Relaxed structures from a DFT study of Cl substituting for Al at the Σ5 (310)[001] symmetric tilt grain boundary in CsCl-type RhAl

They can include metastable forms and reference structures, such as a clean host or a free molecule. Learned potentials proposed many of the starting structures, and made any amorphous part.

A slab (Al77ClRh78), relaxed in r2SCAN with the first 24 atoms held:
156
Lattice="8.9356 0 0 0 9.419 0 0 0 38.47" pbc="T T F"
Al 1.491 3.22 15.878
Al 4.47 3.22 15.878
Al 7.448 3.22 15.878
Rh 0.002 1.298 16.538
Rh 2.98 1.298 16.538
Rh 5.959 1.298 16.538
Al 1.491 6.065 16.52
Al 4.47 6.065 16.52
Al 7.448 6.065 16.52
Rh 0.002 4.334 17.822
Rh 2.98 4.334 17.822
Rh 5.959 4.334 17.822
Al 1.491 8.882 17.813
Al 4.47 8.882 17.813
Al 7.448 8.882 17.813
Rh 0.002 1.294 19.109
Rh 2.98 1.294 19.109
Rh 5.959 1.294 19.109
Al 1.491 6.041 19.126
Al 4.47 6.041 19.126
Al 7.448 6.041 19.126
Al 1.491 3.213 19.758
Al 4.47 3.213 19.758
Al 7.448 3.213 19.758
Cl 3.146 2.25 5.013
Al 4.46 3.217 6.52
Al 7.493 3.182 6.555
Rh 0.007 1.334 7.372
Rh 2.969 1.321 7.367
Rh 5.967 1.377 7.362
Al 7.464 8.903 8.135
Rh 5.954 4.239 8.166
Al 1.493 8.874 8.16
Al 4.454 8.906 8.154
Rh 0.006 4.246 8.26
Rh 2.988 4.261 8.266
Al 1.492 2.395 9.048
Al 4.458 2.382 9.111
Al 7.464 2.371 9.121
Rh 2.985 7.1 9.145
Rh 5.959 7.112 9.128
Rh 8.932 7.098 9.142
Al 1.489 5.229 10.028
Al 4.474 5.21 9.979
Al 7.442 5.209 9.971
Rh 0.008 0.478 10.106
Rh 2.975 0.492 10.083
Rh 5.958 0.486 10.093
Al 4.471 7.982 10.949
Al 7.446 7.979 10.948
Rh 0.008 3.297 11.023
Rh 2.974 3.298 11.021
Rh 5.962 3.305 11.003
Al 1.492 7.979 10.953
Al 1.492 1.412 11.944
Al 4.466 1.413 11.941
Al 7.45 1.41 11.943
Rh 2.984 6.093 11.982
Rh 5.959 6.093 11.971
Rh 8.933 6.093 11.981
Al 1.492 4.2 12.878
Al 4.47 4.199 12.868
Al 7.447 4.2 12.872
Rh 0.001 8.919 12.867
Rh 2.981 8.924 12.856
Rh 5.958 8.921 12.864
Rh 0.001 2.341 13.823
Rh 2.981 2.343 13.824
Rh 5.959 2.341 13.82
Al 1.491 7.044 13.834
Al 4.473 7.045 13.834
Al 7.445 7.045 13.836
Al 1.492 0.435 14.752
Al 4.468 0.436 14.752
Al 7.449 0.434 14.753
Rh 0.001 5.088 14.783
Rh 2.982 5.09 14.784
Rh 5.958 5.089 14.781
Rh 0.003 7.951 15.737
Rh 2.981 7.951 15.731
Rh 5.96 7.951 15.74
Rh 0.001 7.934 19.902
Rh 2.98 7.935 19.904
Rh 5.958 7.934 19.902
Al 1.491 0.421 20.874
Al 4.469 0.421 20.874
Al 7.448 0.421 20.873
Rh 0.002 5.079 20.886
Rh 2.98 5.079 20.887
Rh 5.958 5.079 20.887
Rh 0.002 2.322 21.837
Rh 2.98 2.323 21.838
Rh 5.958 2.322 21.837
Al 1.491 7.028 21.795
Al 4.469 7.028 21.795
Al 7.448 7.028 21.794
Al 1.491 4.175 22.772
Al 4.47 4.175 22.772
Al 7.448 4.175 22.772
Rh 0.002 8.909 22.781
Rh 2.981 8.91 22.782
Rh 5.959 8.909 22.78
Al 1.491 1.39 23.69
Al 4.47 1.39 23.69
Al 7.448 1.39 23.69
Rh 0.002 6.085 23.697
Rh 2.981 6.085 23.698
Rh 5.959 6.085 23.698
Al 1.491 7.977 24.649
Al 4.47 7.977 24.649
Al 7.448 7.977 24.649
Rh 0.002 3.262 24.661
Rh 2.981 3.262 24.662
Rh 5.959 3.262 24.661
Rh 0.002 0.459 25.595
Rh 2.98 0.46 25.596
Rh 5.959 0.459 25.595
Al 1.491 5.153 25.598
Al 4.47 5.153 25.598
Al 7.448 5.153 25.598
Rh 0.002 7.049 26.518
Rh 2.98 7.049 26.519
Rh 5.959 7.049 26.518
Al 1.491 2.33 26.576
Al 4.47 2.33 26.576
Al 7.448 2.33 26.576
Rh 0.002 4.204 27.451
Rh 2.981 4.204 27.451
Rh 5.959 4.204 27.451
Al 1.491 8.97 27.481
Al 4.47 8.97 27.481
Al 7.448 8.97 27.481
Al 1.491 6.104 28.411
Al 4.47 6.104 28.411
Al 7.448 6.104 28.411
Rh 0.003 1.448 28.512
Rh 2.981 1.449 28.512
Rh 5.96 1.448 28.512
Rh 0.002 8.019 29.274
Rh 2.981 8.019 29.274
Rh 5.959 8.019 29.274
Al 1.491 3.329 29.483
Al 4.47 3.329 29.483
Al 7.448 3.329 29.483
Rh 0.001 5.222 30.193
Rh 2.98 5.222 30.193
Rh 5.958 5.222 30.193
Al 1.492 0.412 30.344
Al 4.47 0.412 30.344
Al 7.449 0.412 30.344
Al 1.491 6.961 31.217
Al 4.47 6.961 31.217
Al 7.448 6.961 31.217
Rh 0.002 8.767 31.982
Rh 2.981 8.767 31.982
Rh 5.959 8.767 31.982

A slab (Al77ClRh78), relaxed in r2SCAN with the first 24 atoms held:
156
Lattice="8.9356 0 0 0 9.419 0 0 0 38.47" pbc="T T F"
Al 1.491 3.22 15.878
Al 4.47 3.22 15.878
Al 7.448 3.22 15.878
Rh 0.002 1.298 16.538
Rh 2.98 1.298 16.538
Rh 5.959 1.298 16.538
Al 1.491 6.065 16.52
Al 4.47 6.065 16.52
Al 7.448 6.065 16.52
Rh 0.002 4.334 17.822
Rh 2.98 4.334 17.822
Rh 5.959 4.334 17.822
Al 1.491 8.882 17.813
Al 4.47 8.882 17.813
Al 7.448 8.882 17.813
Rh 0.002 1.294 19.109
Rh 2.98 1.294 19.109
Rh 5.959 1.294 19.109
Al 1.491 6.041 19.126
Al 4.47 6.041 19.126
Al 7.448 6.041 19.126
Al 1.491 3.213 19.758
Al 4.47 3.213 19.758
Al 7.448 3.213 19.758
Cl 7.447 1.26 5.34
Al 1.454 3.166 6.568
Al 4.505 3.165 6.568
Rh 6.024 1.318 7.302
Rh 8.871 1.319 7.302
Rh 2.979 1.354 7.336
Al 1.453 8.907 8.132
Al 4.506 8.908 8.133
Rh 2.98 4.224 8.176
Al 7.449 8.845 8.212
Rh 0.013 4.253 8.264
Rh 5.947 4.252 8.264
Al 7.448 2.396 9.049
Al 1.475 2.362 9.118
Al 4.485 2.362 9.119
Rh 2.98 7.12 9.121
Rh 0.011 7.091 9.152
Rh 5.949 7.091 9.152
Al 1.505 5.209 9.98
Al 4.456 5.208 9.979
Al 7.448 5.224 10.027
Rh 0.004 0.493 10.089
Rh 2.98 0.482 10.087
Rh 5.956 0.492 10.09
Al 1.495 7.979 10.949
Al 4.465 7.979 10.949
Rh 2.981 3.3 11.001
Rh 5.966 3.298 11.021
Rh 8.931 3.298 11.021
Al 7.448 7.976 10.959
Al 1.491 1.411 11.944
Al 4.469 1.411 11.944
Al 7.448 1.412 11.944
Rh 0.005 6.09 11.983
Rh 2.98 6.093 11.972
Rh 5.955 6.09 11.983
Al 1.493 4.198 12.869
Al 4.467 4.198 12.869
Al 7.448 4.199 12.88
Rh 0.003 8.921 12.858
Rh 2.98 8.92 12.863
Rh 5.957 8.921 12.859
Rh 0.002 2.341 13.823
Rh 2.98 2.341 13.82
Rh 5.958 2.341 13.822
Al 1.493 7.045 13.836
Al 4.467 7.045 13.836
Al 7.448 7.044 13.834
Al 1.491 0.435 14.753
Al 4.469 0.435 14.753
Al 7.448 0.435 14.751
Rh 0.003 5.088 14.783
Rh 2.98 5.089 14.782
Rh 5.957 5.088 14.783
Rh 2.981 7.95 15.739
Rh 0.002 7.951 15.734
Rh 5.96 7.951 15.734
Rh 0.001 7.935 19.902
Rh 2.98 7.934 19.903
Rh 5.958 7.935 19.902
Al 1.491 0.421 20.874
Al 4.469 0.421 20.874
Al 7.448 0.421 20.873
Rh 0.002 5.079 20.886
Rh 2.98 5.079 20.887
Rh 5.958 5.079 20.886
Rh 0.001 2.322 21.837
Rh 2.98 2.322 21.837
Rh 5.959 2.322 21.837
Al 1.491 7.028 21.795
Al 4.469 7.028 21.795
Al 7.448 7.028 21.794
Al 1.491 4.175 22.772
Al 4.47 4.175 22.772
Al 7.448 4.175 22.772
Rh 0.002 8.909 22.78
Rh 2.981 8.909 22.781
Rh 5.959 8.909 22.78
Al 1.491 1.391 23.69
Al 4.47 1.391 23.69
Al 7.448 1.39 23.69
Rh 0.002 6.085 23.698
Rh 2.981 6.085 23.698
Rh 5.959 6.085 23.698
Al 1.491 7.977 24.649
Al 4.47 7.977 24.649
Al 7.449 7.977 24.649
Rh 0.002 3.262 24.661
Rh 2.981 3.262 24.662
Rh 5.959 3.262 24.661
Rh 0.002 0.459 25.595
Rh 2.981 0.46 25.595
Rh 5.959 0.46 25.595
Al 1.491 5.153 25.598
Al 4.47 5.153 25.598
Al 7.448 5.153 25.598
Rh 0.002 7.049 26.518
Rh 2.98 7.049 26.518
Rh 5.959 7.049 26.518
Al 1.491 2.33 26.576
Al 4.47 2.33 26.576
Al 7.449 2.33 26.576
Rh 0.002 4.204 27.451
Rh 2.981 4.204 27.451
Rh 5.959 4.204 27.451
Al 1.491 8.97 27.481
Al 4.47 8.97 27.481
Al 7.448 8.97 27.481
Al 1.491 6.104 28.411
Al 4.47 6.104 28.411
Al 7.448 6.104 28.41
Rh 0.003 1.449 28.512
Rh 2.981 1.449 28.512
Rh 5.96 1.449 28.512
Rh 0.002 8.019 29.274
Rh 2.981 8.019 29.274
Rh 5.959 8.019 29.274
Al 1.491 3.329 29.483
Al 4.47 3.329 29.483
Al 7.448 3.329 29.483
Rh 0.002 5.222 30.193
Rh 2.98 5.222 30.193
Rh 5.959 5.222 30.193
Al 1.492 0.412 30.344
Al 4.47 0.412 30.344
Al 7.449 0.412 30.343
Al 1.491 6.962 31.217
Al 4.47 6.962 31.217
Al 7.448 6.962 31.217
Rh 0.002 8.767 31.981
Rh 2.981 8.767 31.982
Rh 5.96 8.767 31.981
